Relaxed surfaces of BaSi2 (I41/amd)

Miller indices refer to the conventional cell with roughly a = 4.7 Å, c = 14.3 Å. A slab's termination, or an adsorbate's site, needn't be the most stable one. Unless it was free, the lattice is the bulk crystal's, which may come from another functional.

A (112) slab (10 Ba and 20 Si atoms), relaxed in r2SCAN:
30
Lattice="6.6168 0 0 0 7.8147 0 0 0 28.7766" pbc="T T F"
Si 5.688 3.781 7.987
Si 4.237 7.688 7.987
Ba 0.851 0.988 8.066
Ba 2.457 4.896 8.066
Si 4.183 2.085 8.864
Si 5.743 5.992 8.864
Si 2.441 2.537 10.628
Si 0.867 6.444 10.628
Ba 5.754 3.621 11.4
Ba 4.172 7.528 11.4
Si 0.939 0.797 11.549
Si 2.37 4.704 11.549
Si 5.687 1.291 13.948
Si 4.238 5.198 13.948
Ba 2.402 2.359 14.388
Ba 0.906 6.267 14.388
Si 5.687 3.428 14.829
Si 4.238 7.335 14.829
Si 2.37 0.015 17.227
Si 0.939 3.922 17.227
Ba 5.754 1.098 17.376
Ba 4.172 5.005 17.376
Si 2.441 2.182 18.149
Si 0.867 6.089 18.149
Si 4.183 2.634 19.912
Si 5.743 6.541 19.912
Ba 0.851 3.73 20.71
Ba 2.457 7.638 20.71
Si 5.688 0.938 20.79
Si 4.237 4.845 20.79

A (110) slab (20 Ba and 40 Si atoms), relaxed in r2SCAN:
60
Lattice="6.6168 0 0 0 14.1597 0 0 0 32.342" pbc="T T F"
Ba 2.481 12.39 7.907
Si 5.886 11.232 8.336
Si 5.694 13.548 8.336
Ba 3.954 1.927 9.387
Ba 1.008 8.693 9.387
Si 0.662 0.593 9.622
Si 4.3 10.027 9.622
Si 0.584 2.947 9.672
Si 4.379 7.672 9.672
Ba 2.481 5.31 11.037
Si 2.525 11.193 11.108
Si 2.438 13.586 11.108
Si 5.687 4.117 11.155
Si 5.892 6.502 11.155
Ba 5.79 12.39 11.474
Si 3.966 0.664 12.699
Si 0.997 9.956 12.699
Si 4.011 2.974 12.753
Si 0.952 7.646 12.753
Ba 0.708 1.724 12.901
Ba 4.255 8.895 12.901
Si 2.477 4.145 14.367
Ba 5.79 5.31 14.422
Si 2.486 6.475 14.367
Ba 2.481 12.39 14.548
Si 5.711 11.244 14.723
Si 5.869 13.536 14.723
Si 0.814 2.937 16.089
Si 4.149 7.683 16.089
Ba 4.095 1.77 16.171
Ba 0.868 8.85 16.171
Si 0.814 0.603 16.253
Si 4.149 10.017 16.253
Si 5.869 4.164 17.619
Si 5.711 6.456 17.619
Ba 2.481 5.31 17.794
Ba 5.79 12.39 17.92
Si 2.486 11.224 17.975
Si 2.477 13.555 17.975
Ba 0.708 1.815 19.441
Ba 4.255 8.804 19.441
Si 4.011 0.566 19.589
Si 3.966 2.876 19.643
Si 0.997 7.743 19.643
Si 0.952 10.054 19.589
Ba 5.79 5.31 20.868
Si 2.438 4.113 21.234
Si 2.525 6.506 21.234
Si 5.892 11.197 21.187
Si 5.687 13.582 21.187
Ba 2.481 12.39 21.305
Si 0.584 0.592 22.67
Si 0.662 2.947 22.72
Si 4.3 7.673 22.72
Si 4.379 10.027 22.67
Ba 3.954 1.613 22.955
Ba 1.008 9.007 22.955
Si 5.694 4.152 24.006
Si 5.886 6.468 24.006
Ba 2.481 5.31 24.435

A (213) slab (12 Ba and 24 Si atoms), relaxed in r2SCAN with the first 16 atoms held:
36
Lattice="7.8147 0 0 1.4006 10.3679 0 0 0 26.799" pbc="T T F"
Si 2.31 1.799 11.242
Ba 5.161 3.526 11.248
Ba 1.253 5.109 11.726
Si 4.104 6.836 11.731
Si 8.012 8.419 12.21
Si 6.217 6.55 12.677
Si 2.31 8.134 13.155
Ba 5.161 9.86 13.16
Ba 7.667 1.076 13.639
Si 2.704 2.802 13.644
Si 6.611 4.385 14.122
Si 4.817 2.516 14.589
Si 0.909 4.1 15.068
Ba 3.76 5.826 15.073
Ba 7.667 7.41 15.551
Si 2.704 9.136 15.557
Ba 2.688 2.886 7.863
Si 5.374 4.719 8.087
Si 1.442 5.935 8.483
Si 7.56 4.277 8.936
Ba 6.498 7.675 9.276
Si 3.67 5.84 9.369
Ba 2.569 9.114 9.751
Si 3.998 0.585 9.94
Si 8.024 2.052 10.128
Si 6.225 0.301 10.601
Si 5.202 0.266 16.198
Si 4.804 8.884 16.671
Si 8.831 10.351 16.859
Ba 2.444 1.821 17.048
Si 1.343 5.095 17.43
Ba 6.33 3.261 17.523
Si 5.268 6.659 17.863
Si 3.572 5 18.316
Si 7.455 6.216 18.712
Ba 2.325 8.049 18.936

A (101) slab (8 Ba and 16 Si atoms), relaxed in r2SCAN:
24
Lattice="4.6788 0 0 -2.3394 7.4563 0 0 0 32.4595" pbc="T T F"
Ba 1.17 1.567 7.941
Si 3.509 3.72 8.817
Si -1.17 6.014 9.292
Si 1.17 7.163 9.61
Si 3.509 1.919 10.485
Ba 1.17 4.223 11.253
Ba 1.17 0.13 12.322
Si 3.509 2.394 13.125
Si -1.17 4.624 13.816
Si 1.17 5.783 14.177
Si 3.509 0.55 14.879
Ba 1.17 2.814 15.69
Ba -1.17 6.227 16.77
Si 3.509 1.034 17.58
Si 3.509 3.258 18.283
Si 1.17 4.416 18.643
Si 1.17 6.647 19.335
Ba 1.17 1.455 20.138
Ba -1.17 4.818 21.207
Si 1.17 7.121 21.974
Si 3.509 1.878 22.849
Si 1.17 3.027 23.168
Si 1.17 5.321 23.642
Ba 1.17 0.018 24.518
